Relaxed structures from a DFT study of the aqueous equilibrium [Zr(OH)2(H2O)6]²⁺ + C3H4O4 ⇌ [Zr(C3H3O4)(OH)(H2O)5]²⁺ + 2 H2O; ligand, in any protonation state: malonate

They can include metastable forms and fragments. Learned potentials proposed many of the starting structures.

A dissolved species (3 C, 16 H, 11 O and 1 Zr atoms, charge +2, singlet), relaxed in B3LYP-D4 in a continuum of water:
31
pbc="F F F"
Zr 0.545 0.336 -0.956
O 0.165 -1.025 0.618
C 0.115 -1.065 1.905
O 0.766 -0.312 2.644
C -0.797 -2.123 2.494
C -2.262 -1.906 2.194
O -2.72 -1.173 1.331
O -3.038 -2.632 2.989
H -0.66 -2.194 3.58
H -0.53 -3.102 2.057
O 0.527 -0.837 -2.557
O -1.676 -0.156 -0.95
O 2.485 -0.925 -0.927
O 2.047 1.816 -1.793
O 2.005 1.027 0.739
O -0.482 2 0.237
O -0.549 1.7 -2.489
H -3.977 -2.501 2.751
H -0.249 -0.881 -3.135
H -2.298 0.479 -1.337
H -2.053 -0.488 -0.095
H 3.224 -0.541 -0.426
H 2.831 -1.193 -1.794
H 1.997 2.058 -2.732
H 2.989 1.687 -1.588
H 2.182 1.974 0.861
H 1.658 0.668 1.605
H 0.008 2.78 0.545
H -1.373 2.304 -0.002
H -0.332 1.564 -3.426
H -0.55 2.661 -2.343

A dissolved species (3 C, 14 H, 10 O and 1 Zr atoms, charge +2, singlet), relaxed in B3LYP-D4 in a continuum of water:
28
pbc="F F F"
Zr 0.319 -0.167 -0.322
O -1.733 -0.324 -0.112
C -2.636 -0.138 0.816
O -3.818 -0.409 0.631
C -2.167 0.469 2.125
C -0.816 -0.003 2.635
O 0.132 -0.158 1.751
O -0.626 -0.192 3.833
H -2.066 1.554 1.943
H -2.931 0.329 2.898
O 1.941 -0.402 -1.944
O -0.32 0.962 -2.201
O 0.01 2.039 0.102
O -0.362 -1.855 -1.712
O 2.339 0.522 0.539
O 1.263 -2.096 0.314
H 2.138 0.33 -2.552
H 2.796 -0.789 -1.69
H -0.353 0.468 -3.039
H -1.156 1.457 -2.145
H 0.249 2.355 0.989
H 0.347 2.699 -0.528
H -1.31 -1.843 -1.927
H 0.121 -1.979 -2.546
H 2.29 0.901 1.433
H 2.886 1.128 0.01
H 1.915 -2.092 1.035
H 1.546 -2.763 -0.335

A dissolved species (3 C, 14 H, 10 O and 1 Zr atoms, charge +2, singlet), relaxed in B3LYP-D4 in a continuum of water:
28
pbc="F F F"
Zr 0.689 -0.435 0.232
O -1.116 1 0.607
C -1.689 1.804 -0.133
O -2.683 2.54 0.303
C -1.36 2.01 -1.579
C 0.118 1.879 -1.936
O 0.794 0.958 -1.326
O 0.6 2.603 -2.802
H -1.888 1.207 -2.125
H -1.759 2.968 -1.93
O -1.225 -1.391 -0.545
O 2.627 -0.616 0.603
O 1.2 -1.577 -1.703
O -0.111 -0.807 2.321
O 1.332 1.433 1.418
O 0.879 -2.71 0.673
H -2.879 2.336 1.24
H -2.032 -1.366 -0.004
H -1.209 -2.252 -0.995
H 3.146 -1.379 0.308
H 1.645 -1.04 -2.38
H 1.723 -2.39 -1.598
H -0.483 -1.674 2.554
H -0.697 -0.136 2.711
H 2.095 1.307 2.006
H 0.673 1.95 1.91
H 1.521 -2.968 1.355
H 0.088 -3.255 0.815

A dissolved species (3 C, 12 H, 9 O and 1 Zr atoms, charge +2, singlet), relaxed in B3LYP-D4 in a continuum of water:
25
pbc="F F F"
Zr -0.27 0.173 -0.388
O 0.512 -1.578 0.316
C 1.018 -2.038 1.439
O 1.113 -3.236 1.661
C 1.529 -1.001 2.422
C 0.655 0.224 2.626
O 0.575 0.77 3.718
O 0.018 0.686 1.575
H 2.486 -0.63 2.01
H 1.739 -1.471 3.389
O -1.924 -1.221 -0.885
O -0.961 1.2 -2.3
O 0.916 -0.648 -2.093
O -2.051 1.381 0.178
O 1.267 1.736 -0.573
H -2.682 -0.944 -1.429
H -1.735 -2.152 -1.094
H -1.363 2.085 -2.275
H -1.438 0.688 -2.975
H 1.625 -1.29 -1.913
H 1.185 -0.112 -2.858
H -2.317 1.422 1.113
H -2.854 1.44 -0.367
H 1.539 2.125 -1.422
H 1.419 2.394 0.127

A dissolved species (3 C, 16 H, 11 O and 1 Zr atoms, charge +2, singlet), relaxed in B3LYP-D4 in a continuum of water:
31
pbc="F F F"
Zr 1.059 0.394 -0.066
O -2.319 -1.889 0.81
C -3.152 -1.635 -0.048
O -4.453 -1.774 0.168
C -2.856 -1.165 -1.453
C -1.38 -0.905 -1.69
O -0.865 -0.006 -0.917
O -0.751 -1.529 -2.553
H -3.423 -0.235 -1.624
H -3.241 -1.919 -2.154
O 2.926 1.498 -0.883
O 0.401 2.322 -1.03
O 0.372 -1.532 0.93
O -0.631 1.049 1.447
O 2.756 -0.527 1.17
O 1.685 -0.68 -1.592
O 1.882 1.987 1.477
H -0.606 -1.694 0.884
H -4.61 -2.105 1.074
H 3.487 0.965 -1.469
H 3.51 1.933 -0.239
H 0.972 3.106 -0.986
H -0.515 2.62 -0.901
H 0.637 -1.687 1.851
H -0.421 1.076 2.395
H -1.437 0.512 1.36
H 2.968 -1.46 0.992
H 3.606 -0.056 1.192
H 0.978 -1.131 -2.105
H 2.072 1.676 2.378
H 1.348 2.792 1.581

A dissolved species (3 C, 14 H, 10 O and 1 Zr atoms, charge +2, singlet), relaxed in B3LYP-D4 in a continuum of water:
28
pbc="F F F"
Zr -0.279 1.206 0.718
O 2.008 -2.231 -0.206
C 1.349 -2.882 -1.004
O 1.504 -4.189 -1.151
C 0.299 -2.322 -1.937
C 0.133 -0.829 -1.75
O -0.397 -0.468 -0.632
O 0.53 -0.031 -2.615
H -0.651 -2.837 -1.724
H 0.592 -2.562 -2.969
O 0.275 1.87 2.48
O 0.583 2.078 -1.112
O -0.907 -0.55 1.987
O -0.92 3.375 0.689
O 1.744 0.27 0.801
O -2.462 1.18 0.261
H 1.88 -0.637 0.42
H 2.198 -4.516 -0.545
H 0.731 1.393 3.189
H 0.597 1.412 -1.872
H 0.372 2.96 -1.456
H -1.432 -1.261 1.584
H -1.287 -0.373 2.864
H -1.197 3.768 1.534
H -1.522 3.715 0.004
H 2.268 0.337 1.614
H -2.923 0.332 0.137
H -3.085 1.791 0.691

A dissolved species (3 C, 12 H, 9 O and 1 Zr atoms, charge +2, singlet), relaxed in B3LYP-D4 in a continuum of water:
25
pbc="F F F"
Zr -0.225 -0.756 0.414
O 0.588 -0.665 -1.514
C 0.761 0.157 -2.502
O 1.34 -0.152 -3.538
C 0.248 1.583 -2.321
C -0.993 1.705 -1.499
O -1.253 0.984 -0.524
O -1.804 2.66 -1.862
H 1.033 2.131 -1.766
H 0.12 2.078 -3.29
O -1.718 -1.901 0.123
O -1.239 0.517 1.986
O 0.095 -1.781 2.437
O 1.339 -2.363 0.234
O 1.49 0.578 1.031
H -2.577 2.712 -1.261
H -2.48 -2.493 0.121
H -0.928 0.548 2.906
H -1.533 1.412 1.746
H 0.775 -1.431 3.038
H -0.692 -1.958 2.98
H 1.984 -2.325 -0.491
H 1.747 -2.813 0.991
H 2.403 0.461 0.721
H 1.52 1.113 1.841

A dissolved species with 12 outer waters (3 C, 38 H, 22 O and 1 Zr atoms, charge +2, singlet), relaxed in B3LYP-D4 in a continuum of water:
64
pbc="F F F"
Zr 0.419 0.687 -0.8
O -1.404 2.04 -0.946
C -1.803 2.865 -1.781
O -2.85 3.597 -1.544
C -1.168 3.065 -3.124
C 0.339 2.831 -3.204
O 0.83 1.845 -2.529
O 1.019 3.544 -3.943
H -1.635 2.313 -3.788
H -1.424 4.054 -3.52
O -1.248 -0.314 -1.969
O 2.229 0.547 0.103
O 1.396 -0.637 -2.344
O -0.672 0.739 1.228
O 0.869 2.838 0.006
O 0.26 -1.433 -0.001
H -3.243 3.366 -0.627
H -2.154 -0.07 -1.725
H -1.26 -1.299 -2.17
H 2.74 -0.289 0.12
H 1.845 -0.14 -3.043
H 1.95 -1.463 -2.143
H -0.262 0.198 1.923
H -0.827 1.649 1.619
H 1.799 3.018 0.287
H 0.267 3.184 0.699
H 0.728 -1.626 0.858
H -0.655 -1.794 0.107
O 3.558 2.868 0.432
H 3.295 1.919 0.323
H 3.866 2.94 1.348
O 3.59 -1.911 0.574
H 2.957 -2.066 1.315
H 4.479 -1.959 0.957
O 2.792 -2.771 -1.881
H 2.109 -3.475 -1.811
H 3.123 -2.609 -0.966
O 0.417 -3.648 4.136
H -0.169 -4.294 3.712
H -0.139 -3.22 4.806
O 2.101 0.728 2.873
H 2.114 0.795 1.888
H 1.42 1.354 3.159
O 0.679 -4.58 -1.894
H 0.791 -5.283 -2.555
H 0.526 -5.051 -1.058
O -1.548 -2.911 -2.331
H -0.749 -3.477 -2.24
H -1.965 -2.945 -1.443
O -3.701 2.938 0.811
H -3.749 1.952 0.857
H -4.552 3.275 1.131
O -3.403 0.157 0.975
H -2.444 0.321 1.118
H -3.756 -0.05 1.855
O 1.512 -1.9 2.314
H 1.635 -1.018 2.734
H 1.109 -2.502 2.984
O -1.147 3.244 1.902
H -1.101 3.569 2.813
H -2.09 3.304 1.626
O -2.311 -2.398 0.289
H -2.848 -1.597 0.476
H -2.489 -3.011 1.019

A dissolved species with 12 outer waters (3 C, 38 H, 22 O and 1 Zr atoms, charge +2, singlet), relaxed in B3LYP-D4 in a continuum of water:
64
pbc="F F F"
Zr 0.718 0.489 -0.296
O -0.981 2.009 -0.152
C -1.326 3.003 -0.804
O -2.376 3.691 -0.467
C -0.629 3.479 -2.045
C 0.816 3.052 -2.248
O 1.303 2.123 -1.508
O 1.473 3.595 -3.147
H -1.207 3.072 -2.895
H -0.71 4.572 -2.125
O -1.043 -0.118 -1.618
O 2.518 0.029 0.513
O 1.625 -0.367 -2.175
O -0.575 -0.091 1.474
O 1.172 2.144 1.289
O 0.668 -1.812 -0.184
H -2.864 3.236 0.325
H -1.903 -0.067 -1.139
H -1.006 -1.028 -2.005
H 2.928 -0.804 0.235
H 2.077 0.255 -2.806
H 2.213 -1.163 -2.09
H -0.258 -0.876 1.996
H -0.797 0.644 2.11
H 1.894 1.925 1.93
H 0.39 2.373 1.839
H 0.61 -2.204 0.718
H 0.066 -2.306 -0.791
O -3.506 2.414 1.438
H -3.564 1.506 1.057
H -4.416 2.681 1.726
O 3.283 1.218 2.756
H 3.006 0.71 3.534
H 3.157 0.605 1.983
O 2.841 1.257 -3.996
H 2.535 2.158 -3.75
H 3.803 1.277 -3.877
O -3.12 -0.075 0.251
H -2.351 -0.297 0.818
H -3.724 -0.831 0.315
O -0.804 -2.742 -2.234
H -0.093 -3.161 -2.79
H -1.553 -3.355 -2.222
O -1.131 -4.264 3.53
H -1.933 -3.906 3.943
H -1.459 -4.889 2.863
O -5.958 3.274 2.232
H -6.647 3.165 1.557
H -6.311 2.826 3.017
O -1.159 2.124 2.847
H -1.232 2.169 3.812
H -2.056 2.323 2.484
O 0.45 -2.344 2.46
H -0.125 -3.047 2.86
H 1.236 -2.274 3.023
O 1.297 -3.802 -3.536
H 1.417 -3.482 -4.443
H 2.036 -3.399 -3.021
O 3.219 -2.528 -2.001
H 4.099 -2.412 -2.391
H 3.37 -2.78 -1.055
O 3.56 -3.209 0.629
H 4.275 -2.745 1.093
H 2.765 -3.022 1.153

A dissolved species with 12 outer waters (3 C, 36 H, 21 O and 1 Zr atoms, charge +2, singlet), relaxed in B3LYP-D4 in a continuum of water:
61
pbc="F F F"
Zr 0.166 -0.14 -0.376
O 0.953 0.193 -2.311
C 0.744 0.874 -3.383
O 1.589 0.977 -4.281
C -0.618 1.523 -3.57
C -1.337 1.938 -2.321
O -1.051 1.501 -1.191
O -2.309 2.773 -2.478
H -0.553 2.371 -4.264
H -1.265 0.769 -4.058
O -1.586 -1.038 -0.506
O 0.089 1.45 1.139
O 0.194 -1.272 1.61
O 0.978 -2.131 -1.036
O 2.331 0.149 0.122
H -2.807 2.925 -1.567
H -1.877 -1.915 -0.157
H 0.832 1.516 1.789
H -0.325 2.361 1.02
H 0.888 -1.157 2.305
H -0.687 -1.224 2.077
H 1.96 -2.124 -1.21
H 0.787 -2.908 -0.453
H 2.997 -0.476 -0.272
H 2.619 0.505 0.995
O -3.506 0.468 0.754
H -2.864 -0.028 0.184
H -4.37 0.069 0.568
O -5.783 4.384 -0.152
H -6.084 4.604 0.744
H -6.525 3.895 -0.545
O -2.276 -1.206 2.666
H -2.445 -1.051 3.607
H -2.79 -0.526 2.174
O -3.424 3.04 -0.222
H -3.535 2.126 0.146
H -4.302 3.497 -0.173
O 0.269 -3.954 0.839
H 0.355 -3.166 1.415
H 0.849 -4.634 1.214
O 2.375 1.284 2.564
H 2.925 1.96 2.987
H 2.346 0.505 3.168
O 5.654 -3.382 -0.789
H 5.361 -4.297 -0.651
H 6.146 -3.162 0.018
O -2.479 -3.333 0.76
H -2.52 -2.784 1.569
H -1.612 -3.782 0.818
O 1.994 -1.151 3.676
H 2.728 -1.784 3.622
H 1.577 -1.313 4.537
O 3.591 -1.651 -1.342
H 4.332 -2.271 -1.141
H 3.771 -1.245 -2.229
O -1.025 3.816 0.882
H -1.941 3.644 0.553
H -1.136 4.255 1.739
O 3.901 -0.478 -3.786
H 3.091 0.063 -3.958
H 4.638 0.149 -3.839

A dissolved species with 12 outer waters (3 C, 36 H, 21 O and 1 Zr atoms, charge +2, singlet), relaxed in B3LYP-D4 in a continuum of water:
61
pbc="F F F"
Zr 0.059 0.219 -0.498
O 1.42 0.549 -2.081
C 1.936 1.526 -2.741
O 3.046 1.443 -3.276
C 1.139 2.821 -2.823
C -0.336 2.65 -2.593
O -0.789 1.88 -1.722
O -1.116 3.364 -3.332
H 1.512 3.467 -2.007
H 1.334 3.339 -3.769
O -1.494 -0.849 -1.115
O -1.299 1.461 0.827
O 0.092 -0.788 1.463
O 1.349 -1.57 -0.77
O 1.592 1.483 0.589
H -2.132 3.162 -3.14
H -1.545 -1.842 -1.208
H -0.889 1.686 1.703
H -2.159 1.004 0.994
H 0.943 -1.118 1.876
H -0.69 -1.197 1.916
H 2.224 -1.441 -1.208
H 1.396 -2.378 -0.188
H 2.49 1.05 0.666
H 1.314 1.754 1.5
O -1.669 -3.514 -1.322
H -0.944 -3.858 -1.865
H -1.483 -3.838 -0.408
O -3.547 2.801 -2.976
H -3.888 3.138 -2.132
H -3.544 1.806 -2.89
O 3.854 -0.925 -1.789
H 3.702 -0.189 -2.421
H 4.563 -1.47 -2.163
O 0.235 4.608 3.932
H 0.879 4.753 4.643
H -0.621 4.834 4.33
O 2.407 -1.646 2.407
H 2.331 -2.502 1.935
H 3.017 -1.101 1.86
O 1.508 -3.735 0.79
H 0.579 -3.986 1.022
H 1.906 -4.518 0.382
O 3.863 0.089 0.75
H 4.702 0.505 1.002
H 3.998 -0.278 -0.159
O -3.362 0.126 -2.899
H -4.172 -0.366 -2.697
H -2.688 -0.209 -2.257
O 0.297 2.098 2.892
H 0.277 2.998 3.307
H 0.383 1.464 3.619
O -3.404 -0.275 0.803
H -2.915 -0.557 -0.007
H -4.327 -0.138 0.539
O -2.098 -1.931 2.499
H -2.312 -1.836 3.44
H -2.759 -1.39 2.001
O -1.137 -4.183 1.291
H -1.481 -5.006 1.668
H -1.547 -3.447 1.807
